Relaxed surfaces of CsHg4 (I4/mmm)

Miller indices refer to the conventional cell with roughly a = 5.3 Å, c = 11.2 Å. A slab's termination, or an adsorbate's site, needn't be the most stable one. Unless it was free, the lattice is the bulk crystal's, which may come from another functional.

A (103) slab with OH added as an adsorbate (3 Cs, 1 H, 12 Hg and 1 O atoms), relaxed in r2SCAN with the first 9 atoms held:
17
Lattice="5.5288 0 0 -2.7644 9.9601 0 0 0 24.0348" pbc="T T F"
Hg 2.769 1.339 7.061
Hg 0.003 8.244 7.326
Hg 0.006 2.489 7.67
Cs 2.766 5.326 7.676
Hg 2.767 9.365 8.424
Hg -0.002 6.847 10.073
Hg 0.002 3.784 10.463
Cs 2.764 0.753 10.767
Hg 2.762 7.682 11.072
Hg 2.755 4.632 11.773
Hg 2.749 9.679 13.333
Hg -0.215 2.816 13.372
Cs -0.124 6.898 14.403
Hg 2.711 1.016 14.5
Hg 2.543 4.14 14.939
O 2.64 7.91 14.953
H 2.64 8.363 15.804

A (103) slab with OH added as an adsorbate (3 Cs, 1 H, 12 Hg and 1 O atoms), relaxed in r2SCAN with the first 9 atoms held:
17
Lattice="5.5288 0 0 -2.7644 9.9601 0 0 0 24.0348" pbc="T T F"
Hg 2.769 1.339 7.061
Hg 0.003 8.244 7.326
Hg 0.006 2.489 7.67
Cs 2.766 5.326 7.676
Hg 2.767 9.365 8.424
Hg -0.002 6.847 10.073
Hg 0.002 3.784 10.463
Cs 2.764 0.753 10.767
Hg 2.762 7.682 11.072
Hg 2.743 4.675 11.412
Hg -0.016 1.797 13.112
Hg 2.828 3.031 13.946
Hg 2.522 8.681 13.952
Cs -0.147 5.882 14.178
Hg 2.481 0.007 14.45
O 0.678 3.445 15.07
H 0.646 2.863 15.836

A (103) slab (3 Cs and 12 Hg atoms), relaxed in r2SCAN with the first 9 atoms held:
15
Lattice="5.5288 0 0 -2.7644 9.9601 0 0 0 24.0348" pbc="T T F"
Hg 2.769 1.339 7.061
Hg 0.003 8.244 7.326
Hg 0.006 2.489 7.67
Cs 2.766 5.326 7.676
Hg 2.767 9.365 8.424
Hg -0.002 6.847 10.073
Hg 0.002 3.784 10.463
Cs 2.764 0.753 10.767
Hg 2.762 7.682 11.072
Hg 2.763 4.641 11.433
Hg 0 2.147 13.107
Hg 2.661 9.029 13.836
Cs -0.04 6.197 13.856
Hg 2.769 3.294 14.198
Hg 2.656 0.24 14.497
